Relaxed surfaces of Ba4O7 (C2/m)

Miller indices refer to the conventional cell with roughly a = 10.8 Å, b = 10.8 Å, c = 6.7 Å, beta = 90.2°. A slab's termination, or an adsorbate's site, needn't be the most stable one. Unless it was free, the lattice is the bulk crystal's, which may come from another functional.

A (001) slab (16 Ba and 28 O atoms), relaxed in r2SCAN:
44
Lattice="7.6154 0 0 -0.0232 7.6153 0 0 0 27.4476" pbc="T T F"
O 0.973 2.814 7.903
O 4.798 2.809 7.927
O 4.781 6.633 7.903
Ba 2.888 0.921 8.668
Ba 2.882 4.719 8.708
Ba 6.68 4.724 8.668
Ba 6.679 0.934 8.891
O 0.976 6.619 9.05
O 0.994 2.838 9.39
O 4.762 2.845 9.411
O 4.757 6.612 9.39
O 2.912 0.928 11.284
O 2.901 4.7 11.309
O 6.673 4.7 11.284
O 6.695 0.918 11.605
Ba 0.962 6.633 11.718
Ba 0.966 2.795 12.034
Ba 4.809 2.798 12.041
Ba 4.8 6.641 12.034
O 2.825 0.85 12.754
O 2.819 4.782 12.777
O 6.751 4.788 12.754
O 0.952 2.717 14.694
O 4.884 2.723 14.67
O 4.878 6.655 14.694
Ba 2.903 0.864 15.413
Ba 2.894 4.707 15.406
Ba 6.737 4.71 15.413
Ba 6.741 0.872 15.73
O 1.008 6.587 15.842
O 4.802 2.805 16.139
O 1.03 2.805 16.164
O 4.791 6.577 16.164
O 2.941 4.66 18.037
O 2.946 0.893 18.057
O 6.709 4.667 18.057
O 6.726 0.886 18.398
Ba 1.024 6.571 18.556
Ba 4.821 2.786 18.739
Ba 1.023 2.781 18.78
Ba 4.815 6.584 18.78
O 2.922 0.871 19.545
O 2.905 4.696 19.521
O 6.73 4.691 19.545

A (001) slab (16 Ba and 28 O atoms), relaxed in r2SCAN with the first 22 atoms held:
44
Lattice="7.6154 0 0 -0.0232 7.6153 0 0 0 27.4455" pbc="T T F"
O 0.915 2.757 11.299
O 4.84 2.767 11.287
O 4.837 6.692 11.299
Ba 2.866 0.905 12.016
Ba 2.863 4.738 12.022
Ba 6.696 4.746 12.016
Ba 6.692 0.921 12.331
O 0.97 6.625 12.429
O 0.992 2.843 12.77
O 4.761 2.846 12.759
O 4.752 6.615 12.77
O 2.914 0.927 14.676
O 2.905 4.696 14.687
O 6.674 4.699 14.676
O 6.696 0.916 15.016
Ba 0.974 6.621 15.115
Ba 0.97 2.795 15.43
Ba 4.804 2.803 15.423
Ba 4.8 6.637 15.43
O 2.829 0.849 16.147
O 6.751 4.784 16.147
O 2.826 4.775 16.159
O 2.874 0.935 7.885
O 2.859 4.742 7.922
O 6.666 4.739 7.885
Ba 0.923 6.672 8.504
O 6.694 0.919 8.678
Ba 0.942 2.817 8.698
Ba 4.796 2.811 8.713
Ba 4.778 6.665 8.698
O 2.818 0.885 9.371
O 2.785 4.815 9.405
O 6.715 4.794 9.371
O 4.881 2.726 18.04
O 0.951 2.747 18.074
O 4.848 6.656 18.074
Ba 2.888 0.877 18.748
Ba 2.87 4.731 18.733
Ba 6.724 4.724 18.748
O 0.972 6.623 18.768
Ba 6.743 0.87 18.942
O 4.807 2.799 19.523
O 1 2.803 19.56
O 4.792 6.607 19.56
